Relaxed surfaces of GeTeLa2 (R-3m)

Miller indices refer to the conventional cell with roughly a = 4.5 Å, c = 22.2 Å. A slab's termination, or an adsorbate's site, needn't be the most stable one. Unless it was free, the lattice is the bulk crystal's, which may come from another functional.

A (10-14) slab (5 Ge, 10 La and 5 Te atoms), relaxed in r2SCAN+rVV10:
20
Lattice="4.4839 0 0 0 9.0949 0 0 0 28.6306" pbc="T T F"
Te 2.242 2.321 7.837
La 0 4.785 7.952
Ge 2.242 6.822 8.023
La 0 8.965 8.097
La 2.242 6.984 11.031
Ge 0 0.011 11.113
Te 0 4.539 11.139
La 2.242 2.11 11.212
La 0 0.106 14.19
Ge 2.242 2.211 14.315
Te 2.242 6.758 14.315
La 0 4.316 14.441
La 2.242 2.311 17.418
Ge 0 4.41 17.517
Te 0 8.978 17.492
La 2.242 6.532 17.599
La 0 4.552 20.534
Ge 2.242 6.694 20.607
La 0 8.731 20.679
Te 2.242 2.1 20.794

A (10-17) slab (12 Ge, 24 La and 12 Te atoms), relaxed in r2SCAN+rVV10:
48
Lattice="8.9679 0 0 -2.242 11.7477 0 0 0 30.4697" pbc="T T F"
Te -0.001 6.84 7.831
La 2.137 4.691 8.674
La 6.831 4.687 8.674
Ge 4.478 2.732 9.148
Ge 0.004 2.664 9.22
La 2.252 0.714 9.668
La 6.715 0.729 9.692
Te 2.264 10.151 10.249
Te 6.701 10.158 10.233
La -0.001 7.834 10.902
La 4.484 7.889 11.138
Ge 2.259 5.782 11.497
Ge 6.707 5.777 11.491
La 4.483 3.721 12
La 0 3.711 12.052
Te 2.243 1.386 12.793
Te 6.725 1.393 12.812
La 2.233 10.82 13.543
La 6.736 10.807 13.514
Ge -0.003 8.75 13.977
Ge 4.487 8.755 13.996
La 2.227 6.695 14.432
La 6.74 6.695 14.43
Te 0.003 4.374 15.245
Te 4.481 4.379 15.225
La 2.256 2.057 16.038
La 6.712 2.057 16.039
Ge 4.487 0.003 16.492
Ge 6.723 11.745 16.474
La 0.009 9.68 16.927
La 4.474 9.693 16.956
Te 2.241 7.367 17.677
Te 6.727 7.36 17.658
La 4.484 5.042 18.418
La 0.001 5.032 18.469
Ge 2.224 2.97 18.973
Ge 6.745 2.976 18.979
La 0 0.864 19.332
La 4.485 0.918 19.568
Te -0.022 10.349 20.22
Te 4.508 10.342 20.237
La 2.232 8.039 20.802
La 6.737 8.024 20.777
Ge 4.48 6.089 21.249
Ge 0.006 6.021 21.322
La 2.347 4.062 21.796
La 6.62 4.065 21.795
Te 4.485 1.913 22.638
